Relaxed surfaces of ZnSiGa2P4 (I-42m)

Miller indices refer to the conventional cell with roughly a = 5.4 Å, c = 10.7 Å. A slab's termination, or an adsorbate's site, needn't be the most stable one. Unless it was free, the lattice is the bulk crystal's, which may come from another functional.

A (102) slab with H added as an adsorbate (8 Ga, 1 H, 16 P, 4 Si and 4 Zn atoms, net moment 1 μB), relaxed in r2SCAN with the first 16 atoms held:
33
Lattice="5.4157 0 0 0 15.2095 0 0 0 19.7608" pbc="T T F"
P 3.99 1.93 5.496
P 4.127 5.781 5.539
P 4.154 9.392 5.613
P 3.955 13.264 5.644
Zn 5.168 0.03 6.145
Ga 5.143 3.76 6.193
Ga 5.182 11.418 6.242
Si 5.155 7.535 6.268
Ga 2.91 1.85 7.576
Zn 2.818 5.653 7.588
Ga 2.772 9.489 7.554
Si 2.865 13.309 7.58
P 1.417 7.568 7.697
P 1.531 11.457 7.721
P 1.526 15.127 7.667
P 1.439 3.746 7.775
P 4.23 5.59 9.548
P 4.11 9.428 9.543
P 4.158 13.298 9.473
P 4.229 1.906 9.595
Zn 0.056 11.343 9.616
Si 0.145 3.738 9.675
Ga 0.11 7.551 9.72
Ga 0.207 15.196 9.673
Zn 2.452 1.822 11.115
Ga 2.473 5.61 11.054
Ga 2.506 13.418 11.082
Si 2.816 9.324 11.354
P 1.618 11.251 11.418
P 1.227 3.763 11.62
P 1.433 7.599 11.684
P 1.252 15.137 11.793
H 0.973 11.229 12.674

A (102) slab with H added as an adsorbate (8 Ga, 1 H, 16 P, 4 Si and 4 Zn atoms, net moment 1 μB), relaxed in r2SCAN with the first 16 atoms held:
33
Lattice="5.4157 0 0 0 15.2095 0 0 0 19.7608" pbc="T T F"
P 3.99 1.93 5.496
P 4.127 5.781 5.539
P 4.154 9.392 5.613
P 3.955 13.264 5.644
Zn 5.168 0.03 6.145
Ga 5.143 3.76 6.193
Ga 5.182 11.418 6.242
Si 5.155 7.535 6.268
Ga 2.91 1.85 7.576
Zn 2.818 5.653 7.588
Ga 2.772 9.489 7.554
Si 2.865 13.309 7.58
P 1.417 7.568 7.697
P 1.531 11.457 7.721
P 1.526 15.127 7.667
P 1.439 3.746 7.775
P 4.232 5.603 9.549
P 4.083 9.452 9.538
P 4.162 13.232 9.481
P 4.259 1.917 9.578
Ga 0.141 15.152 9.619
Si 0.155 3.771 9.668
Ga 0.088 7.592 9.73
Zn 0.155 11.291 9.708
Ga 2.472 5.677 11.05
Zn 2.515 2.009 11.096
Ga 2.471 12.996 11.076
Si 2.765 9.426 11.373
P 1.588 15.095 11.467
P 1.214 3.818 11.635
P 1.422 7.631 11.659
P 1.372 11.16 11.757
H 3.739 9.371 12.497

A (102) slab with H added as an adsorbate (8 Ga, 1 H, 16 P, 4 Si and 4 Zn atoms, net moment 1 μB), relaxed in r2SCAN with the first 16 atoms held:
33
Lattice="5.4157 0 0 0 15.2095 0 0 0 19.7608" pbc="T T F"
P 3.99 1.93 5.496
P 4.127 5.781 5.539
P 4.154 9.392 5.613
P 3.955 13.264 5.644
Zn 5.168 0.03 6.145
Ga 5.143 3.76 6.193
Ga 5.182 11.418 6.242
Si 5.155 7.535 6.268
Ga 2.91 1.85 7.576
Zn 2.818 5.653 7.588
Ga 2.772 9.489 7.554
Si 2.865 13.309 7.58
P 1.417 7.568 7.697
P 1.531 11.457 7.721
P 1.526 15.127 7.667
P 1.439 3.746 7.775
P 4.146 13.276 9.484
P 4.251 1.905 9.591
Si 0.104 3.788 9.624
P 4.165 5.593 9.567
P 4.115 9.436 9.57
Ga 0.089 7.511 9.714
Zn 0.097 11.351 9.671
Ga 0.207 15.161 9.683
Si 2.428 9.468 11.002
Zn 2.499 1.637 11.127
Ga 2.431 13.214 11.059
P 1.539 3.773 11.338
Ga 2.857 5.757 11.56
P 1.418 7.646 11.659
P 1.402 11.234 11.719
P 1.267 15.036 11.781
H 3.712 5.616 12.846

A (102) slab (8 Ga, 16 P, 4 Si and 4 Zn atoms), relaxed in r2SCAN with the first 16 atoms held:
32
Lattice="5.4157 0 0 0 15.2095 0 0 0 19.7608" pbc="T T F"
P 3.99 1.93 5.496
P 4.127 5.781 5.539
P 4.154 9.392 5.613
P 3.955 13.264 5.644
Zn 5.168 0.03 6.145
Ga 5.143 3.76 6.193
Ga 5.182 11.418 6.242
Si 5.155 7.535 6.268
Ga 2.91 1.85 7.576
Zn 2.818 5.653 7.588
Ga 2.772 9.489 7.554
Si 2.865 13.309 7.58
P 1.417 7.568 7.697
P 1.531 11.457 7.721
P 1.526 15.127 7.667
P 1.439 3.746 7.775
P 4.238 5.571 9.54
P 4.148 13.282 9.485
P 4.235 1.902 9.594
P 4.123 9.46 9.563
Si 0.158 3.72 9.68
Ga 0.064 7.538 9.707
Zn 0.11 11.373 9.668
Ga 0.202 15.179 9.686
Ga 2.474 5.613 11.02
Si 2.446 9.495 10.992
Zn 2.461 1.791 11.119
Ga 2.437 13.269 11.069
P 1.247 3.766 11.618
P 1.444 7.639 11.647
P 1.417 11.248 11.721
P 1.283 15.099 11.766
